Relaxed crystal structures

Zn2Sn2As3P (P-3m1), relaxed in r2SCAN+rVV10:
{"group": "P-3m1", "cell": {"a": 3.95, "c": 13.139}, "sites": [["Zn", "2d", "1/3", "2/3", 0.0843], ["Sn", "2d", "1/3", "2/3", 0.6272], ["As", "1a", 0, 0, 0], ["As", "2d", "1/3", "2/3", 0.2673], ["P", "1b", 0, 0, 0.5]]}

Zn2Sn2As3P (Pc), relaxed in r2SCAN+rVV10:
{"group": "Pn", "cell": {"a": 6.732, "b": 7.074, "c": 8.155, "beta": 89.96}, "sites": [["Zn", "2a", 0, 0.8506, 0.625], ["Zn", "2a", -0.0001, 0.3311, 0.8655], ["Sn", "2a", 0.0091, 0.8307, 0.1248], ["Sn", "2a", 0.0014, 0.3315, 0.3769], ["P", "2a", 0.3859, 0.8355, 0.1329], ["As", "2a", 0.3646, 0.828, 0.611], ["As", "2a", 0.3895, 0.3385, 0.3598], ["As", "2a", 0.3644, 0.3238, 0.8885]]}

Zn2Sn2As3P (Fmm2), relaxed in r2SCAN+rVV10:
{"group": "Fmm2", "cell": {"a": 8.211, "b": 8.205, "c": 11.518}, "sites": [["Zn", "8d", 0.2407, 0, 0.11], ["Sn", "8c", 0, 0.2463, 0.8647], ["P", "4a", 0, 0, -0.002], ["As", "4a", 0, 0, 0.503], ["As", "8b", 0.25, 0.25, 0.2252]]}

Zn2Sn2As3P (P2221), relaxed in r2SCAN+rVV10:
{"group": "P222_1", "cell": {"a": 5.791, "b": 11.618, "c": 5.773}, "sites": [["P", "2a", 0.2345, 0, 0], ["As", "2b", 0.276, 0.5, 0], ["As", "4e", 0.7536, 0.2455, 0.0268], ["Zn", "2c", 0, 0.1134, 0.25], ["Zn", "2d", 0.5, 0.3719, 0.25], ["Sn", "2d", 0.5, 0.8779, 0.25], ["Sn", "2c", 0, 0.6266, 0.25]]}

Zn2Sn2As3P (P2221), relaxed in r2SCAN+rVV10:
{"group": "P222_1", "cell": {"a": 5.792, "b": 5.776, "c": 11.611}, "sites": [["P", "2a", 0.9855, 0, 0], ["As", "2b", 0.5263, 0.5, 0], ["As", "2d", 0.5, 0.0295, 0.25], ["As", "2c", 0, 0.4754, 0.25], ["Zn", "4e", 0.7591, 0.7582, 0.8795], ["Sn", "4e", 0.2498, 0.2476, 0.8756]]}

Zn2Sn2As3P (P1), relaxed in r2SCAN+rVV10:
{"group": "P1", "cell": {"a": 11.567, "b": 5.785, "c": 7.1, "alpha": 114.02, "beta": 114.04, "gamma": 90.01}, "sites": [["P", "1a", 0.992, 0, 0], ["P", "1a", 0.3724, 0.2651, 0.4962], ["As", "1a", 0.4841, -0.0026, -0.0039], ["As", "1a", 0.2622, 0.4987, -0.0006], ["As", "1a", 0.7615, 0.4986, -0.0033], ["As", "1a", 0.8751, 0.2752, 0.4998], ["As", "1a", 0.1235, 0.7214, 0.4952], ["As", "1a", 0.6241, 0.7243, 0.5011], ["Zn", "1a", 0.8189, 0.6398, 0.7583], ["Zn", "1a", 0.3132, 0.6095, 0.7379], ["Zn", "1a", 0.9375, 0.3584, 0.2382], ["Zn", "1a", 0.4342, 0.3699, 0.2578], ["Sn", "1a", 0.0612, 0.1212, 0.7516], ["Sn", "1a", 0.558, 0.1267, 0.7444], ["Sn", "1a", 0.1864, 0.8794, 0.2475], ["Sn", "1a", 0.6859, 0.8743, 0.2484]]}

Zn2Sn2As3P (Cc), relaxed in r2SCAN+rVV10:
{"group": "Cc", "cell": {"a": 8.177, "b": 8.176, "c": 11.611, "beta": 89.98}, "sites": [["P", "4a", 0.991, 0.7583, 0], ["As", "4a", 0.5117, 0.7376, 0.0001], ["As", "4a", 0.2641, 0.5131, 0.2497], ["As", "4a", 0.2348, 0.9864, 0.2499], ["Zn", "4a", 0.7587, 0.7498, 0.8792], ["Zn", "4a", 0.4986, 0.4907, 0.12], ["Sn", "4a", 0.2458, 0.7498, 0.8757], ["Sn", "4a", 0.4992, 0.0036, 0.1249]]}
